Relaxed structures from a DFT study of CCHCHCC adsorbed on Al-terminated RuAl(100)

They can include metastable forms and reference structures, such as a clean host or a free molecule. Learned potentials proposed many of the starting structures, and made any amorphous part.

A slab (Al48C5H2Ru36), relaxed in rev-vdW-DF2 with the first 48 atoms held:
91
Lattice="10.7907 0 0 -4.1503 9.9606 0 0 0 25" pbc="T T F"
Al 0 0 6
Al 4.15 0.83 6
Al 8.3 1.66 6
Al 1.66 2.49 6
Al 5.81 3.32 6
Al -0.83 4.15 6
Al 3.32 4.98 6
Al 7.471 5.81 6
Al 0.83 6.64 6
Al 4.98 7.471 6
Al -1.66 8.3 6
Al 2.49 9.131 6
Ru 2.075 0.415 7.496
Ru 6.225 1.245 7.496
Ru -0.415 2.075 7.496
Ru 3.735 2.905 7.496
Ru 7.886 3.735 7.496
Ru 1.245 4.565 7.496
Ru 5.395 5.395 7.496
Ru -1.245 6.225 7.496
Ru 2.905 7.056 7.496
Ru 7.055 7.886 7.496
Ru 0.415 8.716 7.496
Ru 4.565 9.546 7.496
Al 0 0 8.993
Al 4.15 0.83 8.993
Al 8.3 1.66 8.993
Al 1.66 2.49 8.993
Al 5.81 3.32 8.993
Al -0.83 4.15 8.993
Al 3.32 4.98 8.993
Al 7.471 5.81 8.993
Al 0.83 6.64 8.993
Al 4.98 7.471 8.993
Al -1.66 8.3 8.993
Al 2.49 9.131 8.993
Ru 2.075 0.415 10.489
Ru 6.225 1.245 10.489
Ru -0.415 2.075 10.489
Ru 3.735 2.905 10.489
Ru 7.886 3.735 10.489
Ru 1.245 4.565 10.489
Ru 5.395 5.395 10.489
Ru -1.245 6.225 10.489
Ru 2.905 7.056 10.489
Ru 7.055 7.886 10.489
Ru 0.415 8.716 10.489
Ru 4.565 9.546 10.489
Al 4.141 0.821 11.997
Al 8.273 1.649 11.963
Al 1.673 2.488 11.994
Al 5.806 3.31 11.969
Al -0.834 4.168 11.957
Al 3.324 4.949 11.958
Al 7.473 5.82 11.967
Al 0.818 6.65 11.974
Al 5.007 7.485 11.96
Al -1.656 8.315 11.992
Al 2.489 9.144 11.992
Al -4.139 9.947 12.001
Ru -0.443 2.085 13.421
Ru 2.933 7.037 13.426
Ru 6.218 1.225 13.539
Ru 3.726 2.88 13.523
Ru 7.872 3.739 13.514
Ru 1.244 4.58 13.543
Ru 5.401 5.39 13.514
Ru -1.23 6.225 13.518
Ru 7.06 7.904 13.538
Ru 0.412 8.724 13.526
Ru 2.067 0.423 13.577
Ru 4.57 9.547 13.574
Al 8.309 1.676 14.781
Al 5.788 3.299 14.787
Al -0.839 4.139 14.769
Al 3.329 4.973 14.771
Al 7.484 5.826 14.779
Al 0.881 6.668 14.842
Al 4.981 7.455 14.781
Al 1.61 2.563 14.904
Al -1.683 8.207 14.889
Al 2.543 9.077 14.915
Al 10.739 0.023 14.975
Al 4.22 0.84 14.975
C 0.927 8.501 15.819
C 1.493 0.855 15.896
C 2.713 0.225 16.149
C -1.279 8.888 16.847
C 0.056 8.378 16.905
H -2.002 8.644 17.633
H 0.401 7.892 17.831

A slab (Al48C5H2Ru36), relaxed in rev-vdW-DF2 with the first 48 atoms held:
91
Lattice="10.7907 0 0 -4.1503 9.9606 0 0 0 25" pbc="T T F"
Al 0 0 6
Al 4.15 0.83 6
Al 8.3 1.66 6
Al 1.66 2.49 6
Al 5.81 3.32 6
Al -0.83 4.15 6
Al 3.32 4.98 6
Al 7.471 5.81 6
Al 0.83 6.64 6
Al 4.98 7.471 6
Al -1.66 8.3 6
Al 2.49 9.131 6
Ru 2.075 0.415 7.496
Ru 6.225 1.245 7.496
Ru -0.415 2.075 7.496
Ru 3.735 2.905 7.496
Ru 7.886 3.735 7.496
Ru 1.245 4.565 7.496
Ru 5.395 5.395 7.496
Ru -1.245 6.225 7.496
Ru 2.905 7.056 7.496
Ru 7.055 7.886 7.496
Ru 0.415 8.716 7.496
Ru 4.565 9.546 7.496
Al 0 0 8.993
Al 4.15 0.83 8.993
Al 8.3 1.66 8.993
Al 1.66 2.49 8.993
Al 5.81 3.32 8.993
Al -0.83 4.15 8.993
Al 3.32 4.98 8.993
Al 7.471 5.81 8.993
Al 0.83 6.64 8.993
Al 4.98 7.471 8.993
Al -1.66 8.3 8.993
Al 2.49 9.131 8.993
Ru 2.075 0.415 10.489
Ru 6.225 1.245 10.489
Ru -0.415 2.075 10.489
Ru 3.735 2.905 10.489
Ru 7.886 3.735 10.489
Ru 1.245 4.565 10.489
Ru 5.395 5.395 10.489
Ru -1.245 6.225 10.489
Ru 2.905 7.056 10.489
Ru 7.055 7.886 10.489
Ru 0.415 8.716 10.489
Ru 4.565 9.546 10.489
Al 4.157 0.822 11.979
Al 8.294 1.658 11.962
Al 1.668 2.495 11.955
Al 5.804 3.316 11.966
Al -0.837 4.157 11.958
Al 3.324 4.973 11.983
Al 7.475 5.812 11.961
Al 0.825 6.647 11.968
Al 4.984 7.471 11.963
Al -1.638 8.3 11.991
Al 2.477 9.13 11.985
Al 6.631 9.958 11.955
Ru 2.075 0.422 13.473
Ru 6.21 1.256 13.525
Ru -0.42 2.083 13.504
Ru 7.89 3.739 13.518
Ru 1.248 4.56 13.49
Ru 5.396 5.393 13.512
Ru -1.251 6.238 13.522
Ru 2.907 7.052 13.523
Ru 7.073 7.894 13.516
Ru 4.561 9.536 13.532
Ru 3.733 2.902 13.567
Ru 0.444 8.691 13.615
Al 0.007 0.015 14.766
Al 4.125 0.82 14.841
Al 8.297 1.663 14.773
Al 1.647 2.478 14.778
Al 5.82 3.325 14.794
Al -0.815 4.166 14.777
Al 7.463 5.813 14.782
Al 0.807 6.58 14.815
Al 5.019 7.468 14.765
Al 3.327 4.934 14.871
Al -1.756 8.327 14.923
Al 2.539 9.239 14.879
C -0.067 8.72 15.787
C 2.915 6.569 15.891
C 2.626 7.592 16.611
C 0.641 8.972 16.939
C 2.123 8.827 17.002
H 2.69 9.414 17.733
H 0.128 9.209 17.884

A slab (Al48C5H2Ru36), relaxed in rev-vdW-DF2 with the first 48 atoms held:
91
Lattice="10.7907 0 0 -4.1503 9.9606 0 0 0 25" pbc="T T F"
Al 0 0 6
Al 4.15 0.83 6
Al 8.3 1.66 6
Al 1.66 2.49 6
Al 5.81 3.32 6
Al -0.83 4.15 6
Al 3.32 4.98 6
Al 7.471 5.81 6
Al 0.83 6.64 6
Al 4.98 7.471 6
Al -1.66 8.3 6
Al 2.49 9.131 6
Ru 2.075 0.415 7.496
Ru 6.225 1.245 7.496
Ru -0.415 2.075 7.496
Ru 3.735 2.905 7.496
Ru 7.886 3.735 7.496
Ru 1.245 4.565 7.496
Ru 5.395 5.395 7.496
Ru -1.245 6.225 7.496
Ru 2.905 7.056 7.496
Ru 7.055 7.886 7.496
Ru 0.415 8.716 7.496
Ru 4.565 9.546 7.496
Al 0 0 8.993
Al 4.15 0.83 8.993
Al 8.3 1.66 8.993
Al 1.66 2.49 8.993
Al 5.81 3.32 8.993
Al -0.83 4.15 8.993
Al 3.32 4.98 8.993
Al 7.471 5.81 8.993
Al 0.83 6.64 8.993
Al 4.98 7.471 8.993
Al -1.66 8.3 8.993
Al 2.49 9.131 8.993
Ru 2.075 0.415 10.489
Ru 6.225 1.245 10.489
Ru -0.415 2.075 10.489
Ru 3.735 2.905 10.489
Ru 7.886 3.735 10.489
Ru 1.245 4.565 10.489
Ru 5.395 5.395 10.489
Ru -1.245 6.225 10.489
Ru 2.905 7.056 10.489
Ru 7.055 7.886 10.489
Ru 0.415 8.716 10.489
Ru 4.565 9.546 10.489
Al 10.778 0.026 11.973
Al 4.13 0.834 11.953
Al 8.324 1.659 11.998
Al 1.657 2.509 11.985
Al 5.811 3.33 11.979
Al -0.825 4.136 12.009
Al 3.317 4.971 12.009
Al 7.466 5.799 11.971
Al 0.85 6.624 11.958
Al 4.981 7.455 11.975
Al -1.664 8.312 11.95
Al 2.498 9.122 11.954
Ru 6.211 1.229 13.414
Ru -1.213 6.235 13.446
Ru 2.074 0.421 13.515
Ru 3.742 2.919 13.537
Ru 7.872 3.717 13.542
Ru 5.445 5.355 13.534
Ru 2.909 7.049 13.493
Ru 7.038 7.912 13.492
Ru 0.412 8.718 13.505
Ru -0.423 2.112 13.566
Ru 1.241 4.571 13.626
Ru 4.561 9.524 13.555
Al 0.003 0.015 14.791
Al 4.172 0.841 14.77
Al 1.665 2.482 14.818
Al 7.547 5.941 14.8
Al 0.831 6.663 14.796
Al 4.969 7.398 14.848
Al -1.669 8.284 14.756
Al 2.478 9.133 14.77
Al 8.296 1.574 14.903
Al 5.705 3.283 15
Al -0.888 4.203 15.024
Al 3.34 5.026 14.97
C 7.475 3.096 15.819
C 5.12 5.376 15.796
C 8.185 4.237 16.214
C 7.47 5.413 16.792
C 6.022 5.552 16.862
H 8.055 5.991 17.517
H 5.612 5.889 17.829

A slab (Al48C5H2Ru36), relaxed in rev-vdW-DF2 with the first 48 atoms held:
91
Lattice="10.7907 0 0 -4.1503 9.9606 0 0 0 25" pbc="T T F"
Al 0 0 6
Al 4.15 0.83 6
Al 8.3 1.66 6
Al 1.66 2.49 6
Al 5.81 3.32 6
Al -0.83 4.15 6
Al 3.32 4.98 6
Al 7.471 5.81 6
Al 0.83 6.64 6
Al 4.98 7.471 6
Al -1.66 8.3 6
Al 2.49 9.131 6
Ru 2.075 0.415 7.496
Ru 6.225 1.245 7.496
Ru -0.415 2.075 7.496
Ru 3.735 2.905 7.496
Ru 7.886 3.735 7.496
Ru 1.245 4.565 7.496
Ru 5.395 5.395 7.496
Ru -1.245 6.225 7.496
Ru 2.905 7.056 7.496
Ru 7.055 7.886 7.496
Ru 0.415 8.716 7.496
Ru 4.565 9.546 7.496
Al 0 0 8.993
Al 4.15 0.83 8.993
Al 8.3 1.66 8.993
Al 1.66 2.49 8.993
Al 5.81 3.32 8.993
Al -0.83 4.15 8.993
Al 3.32 4.98 8.993
Al 7.471 5.81 8.993
Al 0.83 6.64 8.993
Al 4.98 7.471 8.993
Al -1.66 8.3 8.993
Al 2.49 9.131 8.993
Ru 2.075 0.415 10.489
Ru 6.225 1.245 10.489
Ru -0.415 2.075 10.489
Ru 3.735 2.905 10.489
Ru 7.886 3.735 10.489
Ru 1.245 4.565 10.489
Ru 5.395 5.395 10.489
Ru -1.245 6.225 10.489
Ru 2.905 7.056 10.489
Ru 7.055 7.886 10.489
Ru 0.415 8.716 10.489
Ru 4.565 9.546 10.489
Al 4.16 0.827 11.976
Al 8.289 1.676 11.962
Al 1.66 2.508 11.981
Al 5.804 3.326 11.986
Al -0.821 4.143 11.966
Al 3.331 4.939 11.974
Al 7.447 5.819 11.978
Al 0.812 6.633 11.968
Al 5.017 7.456 11.985
Al -1.678 8.306 12
Al 2.475 9.148 11.964
Al -4.123 9.953 11.968
Ru 2.9 7.036 13.415
Ru 4.583 9.546 13.429
Ru 2.09 0.413 13.523
Ru -0.416 2.085 13.528
Ru 3.738 2.886 13.545
Ru 7.881 3.739 13.518
Ru -1.25 6.226 13.46
Ru 0.437 8.707 13.491
Ru 6.23 1.224 13.581
Ru 1.237 4.603 13.587
Ru 5.38 5.424 13.589
Ru 7.032 7.885 13.618
Al -0.002 0.015 14.787
Al 4.155 0.765 14.839
Al 8.308 1.637 14.776
Al 1.666 2.481 14.797
Al 5.811 3.319 14.799
Al -0.852 4.183 14.793
Al 3.314 5 14.799
Al 7.496 5.809 14.809
Al 2.565 9.076 14.824
Al 0.798 6.711 14.924
Al -1.668 8.274 14.919
Al 4.898 7.518 14.968
C 0.043 8.374 15.896
C 3.777 8.152 16.513
C 2.802 8.708 17.087
C 0.396 9.102 17.085
C 1.656 9.27 17.659
H -0.425 9.546 17.672
H 1.759 9.852 18.579
